Relaxed structures: R-3m NaHoS2(0001) on P-3m1 MgAl2C2(0001)

6 cells of NaHoS2(0001) on 8 of MgAl2C2(0001), with [1-100] along [11-20]; the film is strained by −1.2% and −1.2% in the plane and +0.9% along its normal. The learned potential PET-MAD placed the film on the substrate, for up to three pairs of terminations. DFT then relaxed up to 6 Å on each side of the interface, with the rest of the substrate held and the rest of the film rigid, and the same atoms of each slab alone.

The interface (64 Al, 64 C, 18 Ho, 32 Mg, 18 Na and 36 S atoms), relaxed in r2SCAN+rVV10:
232
Lattice="6.7324 0 0 0 11.6609 0 0 0 56" pbc="T T F"
Al 1.682 0.975 6.599
Al 5.049 0.975 6.599
Al 3.366 3.891 6.599
Al 6.732 3.891 6.599
Al 1.682 6.806 6.599
Al 5.049 6.806 6.599
Al 3.366 9.721 6.599
Al 6.732 9.721 6.599
C 0 1.946 7.03
C 3.366 1.946 7.03
C 1.683 4.861 7.03
C 5.049 4.861 7.03
C 0 7.776 7.03
C 3.366 7.776 7.03
C 1.683 10.692 7.03
C 5.049 10.692 7.03
Mg 0.001 0.004 8.616
Mg 3.367 0.004 8.616
Mg 1.684 2.919 8.616
Mg 5.05 2.919 8.616
Mg 0.001 5.834 8.616
Mg 3.367 5.834 8.616
Mg 1.684 8.75 8.616
Mg 5.05 8.75 8.616
C 1.684 0.973 10.172
C 5.05 0.973 10.172
C 0.001 3.888 10.172
C 3.367 3.888 10.172
C 1.684 6.803 10.172
C 5.05 6.803 10.172
C 0.001 9.719 10.172
C 3.367 9.719 10.172
Al -0.001 1.945 10.633
Al 3.366 1.945 10.633
Al 1.683 4.86 10.633
Al 5.049 4.86 10.633
Al -0.001 7.775 10.633
Al 3.366 7.775 10.633
Al 1.683 10.69 10.633
Al 5.049 10.69 10.633
Al 1.683 0.972 12.365
Al 5.049 0.972 12.365
Al 0 3.887 12.365
Al 3.366 3.887 12.365
Al 1.683 6.802 12.365
Al 5.049 6.802 12.365
Al 0 9.717 12.365
Al 3.366 9.717 12.365
C 0 1.944 12.829
C 3.366 1.944 12.829
C 1.683 4.859 12.829
C 5.049 4.859 12.829
C 0 7.774 12.829
C 3.366 7.774 12.829
C 1.683 10.689 12.829
C 5.049 10.689 12.829
Mg 0 0 14.383
Mg 3.366 0 14.383
Mg 1.683 2.915 14.383
Mg 5.049 2.915 14.383
Mg 0 5.83 14.383
Mg 3.366 5.83 14.383
Mg 1.683 8.746 14.383
Mg 5.049 8.746 14.383
C 1.683 0.972 15.936
C 5.049 0.972 15.936
C 0 3.887 15.936
C 3.366 3.887 15.936
C 1.683 6.802 15.936
C 5.049 6.802 15.936
C 0 9.717 15.936
C 3.366 9.717 15.936
Al 0 1.944 16.401
Al 3.366 1.944 16.401
Al 1.683 4.859 16.401
Al 5.049 4.859 16.401
Al 0 7.774 16.401
Al 3.366 7.774 16.401
Al 1.683 10.689 16.401
Al 5.049 10.689 16.401
Al 1.683 0.972 18.125
Al 5.049 0.972 18.125
Al 0 3.887 18.125
Al 3.366 3.887 18.125
Al 1.683 6.802 18.125
Al 5.049 6.802 18.125
Al 0 9.717 18.125
Al 3.366 9.717 18.125
C 0 1.944 18.589
C 3.366 1.944 18.589
C 1.683 4.859 18.589
C 5.049 4.859 18.589
C 0 7.774 18.589
C 3.366 7.774 18.589
C 1.683 10.689 18.589
C 5.049 10.689 18.589
Mg 0 0 20.143
Mg 3.366 0 20.143
Mg 1.683 2.915 20.143
Mg 5.049 2.915 20.143
Mg 0 5.83 20.143
Mg 3.366 5.83 20.143
Mg 1.683 8.746 20.143
Mg 5.049 8.746 20.143
C 1.683 0.972 21.696
C 5.049 0.972 21.696
C 0 3.887 21.696
C 3.366 3.887 21.696
C 1.683 6.802 21.696
C 5.049 6.802 21.696
C 0 9.717 21.696
C 3.366 9.717 21.696
Al 0 1.944 22.161
Al 3.366 1.944 22.161
Al 1.683 4.859 22.161
Al 5.049 4.859 22.161
Al 0 7.774 22.161
Al 3.366 7.774 22.161
Al 1.683 10.689 22.161
Al 5.049 10.689 22.161
Al 1.681 0.976 23.886
Al 5.05 0.969 23.899
Al 0 3.879 23.899
Al 3.369 3.885 23.9
Al 1.681 6.808 23.881
Al 5.05 6.794 23.89
Al 3.371 9.726 23.878
Al 6.73 9.717 23.896
C 3.368 7.777 24.342
C 6.729 7.771 24.349
C 1.685 10.692 24.342
C 3.367 1.941 24.361
C 6.731 1.94 24.368
C 1.681 4.861 24.354
C 5.053 4.856 24.366
C 5.049 10.69 24.353
Mg 0.04 0 25.92
Mg 3.313 0.018 25.911
Mg 1.72 2.904 25.946
Mg 5.034 2.902 25.948
Mg 0.046 5.814 25.898
Mg 3.303 5.837 25.909
Mg 5.013 8.718 25.886
Mg 1.734 8.776 25.887
C 1.701 6.785 27.428
C 0.01 9.738 27.448
C 3.34 9.703 27.424
C 1.702 0.968 27.477
C 3.355 3.885 27.474
C 5.06 0.961 27.619
C 6.713 3.893 27.617
C 5.059 6.853 27.568
Al 0.06 7.798 27.81
Al 5.017 10.645 27.817
Al 5.012 4.904 27.869
Al 1.695 10.69 27.948
Al 0.038 1.928 27.958
Al 3.36 1.945 28
Al 1.689 4.867 27.987
Al 3.334 7.786 27.956
Na 5.781 3.705 30.376
Na 5.592 7.568 30.377
Na 5.727 11.605 30.385
S 0.154 1.805 31.739
S 3.47 3.736 31.72
S 0.12 5.684 31.733
S 3.408 7.628 31.717
S 0.098 9.566 31.71
S 3.451 11.523 31.721
Ho 4.563 5.681 33.247
Ho 1.223 7.635 33.243
Ho 4.559 9.575 33.234
Ho 1.25 11.501 33.241
Ho 4.569 1.798 33.256
Ho 1.262 3.75 33.253
S 2.34 1.793 34.777
S 5.723 3.743 34.76
S 2.339 5.694 34.779
S 5.702 7.631 34.757
S 2.336 9.568 34.776
S 5.719 11.511 34.755
Na 0.1 1.798 36.551
Na 3.466 3.742 36.551
Na 0.1 5.685 36.551
Na 3.466 7.629 36.551
Na 0.1 9.572 36.551
Na 3.466 11.516 36.551
S 4.588 1.798 38.332
S 1.222 3.741 38.332
S 4.588 5.685 38.332
S 1.222 7.628 38.332
S 4.588 9.572 38.332
S 1.222 11.515 38.332
Ho 2.345 1.798 39.858
Ho 5.711 3.741 39.858
Ho 2.345 5.685 39.858
Ho 5.711 7.628 39.858
Ho 2.345 9.572 39.858
Ho 5.711 11.515 39.858
S 0.1 1.798 41.383
S 3.466 3.741 41.383
S 0.1 5.685 41.383
S 3.466 7.628 41.383
S 0.1 9.572 41.383
S 3.466 11.515 41.383
Na 4.588 1.798 43.164
Na 1.222 3.742 43.164
Na 4.588 5.685 43.164
Na 1.222 7.629 43.164
Na 4.588 9.572 43.164
Na 1.222 11.516 43.164
S 2.363 1.798 44.946
S 2.363 5.685 44.946
S 2.363 9.572 44.946
S 5.689 3.742 44.952
S 5.689 7.629 44.952
S 5.689 11.516 44.952
Ho 0.12 1.795 46.466
Ho 3.445 3.738 46.513
Ho 0.12 5.682 46.466
Ho 3.445 7.625 46.513
Ho 0.12 9.569 46.466
Ho 3.445 11.512 46.513
S 1.221 3.741 48.009
S 1.221 7.628 48.009
S 1.221 11.515 48.009
S 4.593 1.797 48.059
S 4.593 5.684 48.059
S 4.593 9.571 48.059
Na 5.739 3.74 49.433
Na 5.739 7.627 49.433
Na 5.739 11.514 49.433

The strained slab of R-3m NaHoS2(0001) alone (18 Ho, 18 Na and 36 S atoms), relaxed in r2SCAN+rVV10:
72
Lattice="6.7324 0 0 0 11.6609 0 0 0 33.6" pbc="T T F"
Na 5.684 3.741 7.255
Na 5.684 7.628 7.255
Na 5.684 11.515 7.255
S 0.104 1.798 8.626
S 0.104 5.684 8.626
S 0.104 9.572 8.626
S 3.469 3.741 8.674
S 3.469 7.628 8.674
S 3.469 11.515 8.674
Ho 4.571 1.797 10.196
Ho 1.249 3.741 10.157
Ho 4.571 5.684 10.197
Ho 1.249 7.628 10.156
Ho 4.571 9.571 10.197
Ho 1.249 11.515 10.157
S 2.329 1.798 11.7
S 5.733 3.741 11.699
S 2.329 5.685 11.7
S 5.733 7.628 11.699
S 2.329 9.572 11.7
S 5.733 11.515 11.699
Na 0.103 1.798 13.492
Na 3.47 3.742 13.492
Na 0.103 5.685 13.492
Na 3.47 7.629 13.492
Na 0.103 9.572 13.492
Na 3.47 11.516 13.492
S 4.592 1.798 15.273
S 1.225 3.742 15.273
S 4.592 5.685 15.273
S 1.225 7.629 15.273
S 4.592 9.572 15.273
S 1.225 11.516 15.273
Ho 2.349 1.798 16.798
Ho 5.715 3.742 16.798
Ho 2.349 5.685 16.798
Ho 5.715 7.629 16.798
Ho 2.349 9.572 16.798
Ho 5.715 11.516 16.798
S 0.104 1.798 18.324
S 3.47 3.741 18.324
S 0.104 5.685 18.324
S 3.47 7.628 18.324
S 0.104 9.572 18.324
S 3.47 11.515 18.324
Na 4.592 1.798 20.105
Na 1.225 3.742 20.105
Na 4.592 5.685 20.105
Na 1.225 7.629 20.105
Na 4.592 9.572 20.105
Na 1.225 11.516 20.105
S 2.367 1.798 21.887
S 5.692 3.742 21.893
S 2.367 5.685 21.887
S 5.692 7.629 21.893
S 2.367 9.572 21.887
S 5.692 11.516 21.893
Ho 0.123 1.796 23.406
Ho 0.123 5.683 23.406
Ho 0.123 9.569 23.406
Ho 3.449 3.738 23.454
Ho 3.449 7.625 23.454
Ho 3.449 11.512 23.454
S 1.225 3.741 24.95
S 1.225 7.628 24.95
S 1.225 11.515 24.95
S 4.597 1.797 24.999
S 4.597 5.684 24.999
S 4.597 9.571 24.999
Na 5.742 3.74 26.373
Na 5.742 7.627 26.373
Na 5.742 11.514 26.373
